Relaxed crystal structures

Pb4Se3S (P4/mmm), relaxed in r2SCAN+rVV10:
{"group": "P4/mmm", "cell": {"a": 4.31, "c": 12.182}, "sites": [["Pb", "1a", 0, 0, 0], ["Pb", "1b", 0, 0, 0.5], ["Pb", "2h", 0.5, 0.5, 0.2549], ["Se", "1c", 0.5, 0.5, 0], ["Se", "2g", 0, 0, 0.2512], ["S", "1d", 0.5, 0.5, 0.5]]}

Tl4SnSe3 (I4/mcm), relaxed in r2SCAN+rVV10:
{"group": "I4/mcm", "cell": {"a": 8.425, "c": 12.521}, "sites": [["Tl", "16l", 0.1481, 0.6481, 0.1573], ["Sn", "4c", 0, 0, 0], ["Se", "4a", 0, 0, 0.25], ["Se", "8h", 0.3339, 0.8339, 0]]}

Tl4PbSe3 (I4/mcm), relaxed in r2SCAN+rVV10:
{"group": "I4/mcm", "cell": {"a": 8.469, "c": 12.605}, "sites": [["Tl", "16l", 0.1483, 0.6483, 0.1572], ["Pb", "4c", 0, 0, 0], ["Se", "4a", 0, 0, 0.25], ["Se", "8h", 0.3349, 0.8349, 0]]}

BaAg4Se3 (Cmcm), relaxed in r2SCAN+rVV10:
{"group": "Cmcm", "cell": {"a": 4.475, "b": 15.088, "c": 11.193}, "sites": [["Ag", "8f", 0, -0.0013, 0.1262], ["Ag", "8f", 0, 0.4036, 0.0082], ["Ba", "4c", 0, 0.7551, 0.25], ["Se", "4c", 0, 0.4259, 0.25], ["Se", "8f", 0, 0.1658, 0.0617]]}

La4PtSe3 (Cmmm), relaxed in r2SCAN+rVV10:
{"group": "Cmmm", "cell": {"a": 8.662, "b": 12.361, "c": 4.222}, "sites": [["La", "4g", 0.2671, 0, 0], ["La", "4j", 0, 0.2487, 0.5], ["Pt", "2c", 0.5, 0, 0.5], ["Se", "2d", 0, 0, 0.5], ["Se", "4e", 0.25, 0.25, 0]]}

AuTh4Se3 (I4/mmm), relaxed in r2SCAN+rVV10:
{"group": "I4/mmm", "cell": {"a": 5.967, "c": 12.012}, "sites": [["Au", "2a", 0, 0, 0], ["Th", "4c", 0, 0.5, 0], ["Th", "4e", 0, 0, 0.2516], ["Se", "2b", 0, 0, 0.5], ["Se", "4d", 0, 0.5, 0.25]]}

CuTh4Se3 (I4/mmm), relaxed in r2SCAN+rVV10:
{"group": "I4/mmm", "cell": {"a": 5.914, "c": 11.884}, "sites": [["Cu", "2a", 0, 0, 0], ["Th", "4c", 0, 0.5, 0], ["Th", "4e", 0, 0, 0.245], ["Se", "2b", 0, 0, 0.5], ["Se", "4d", 0, 0.5, 0.25]]}
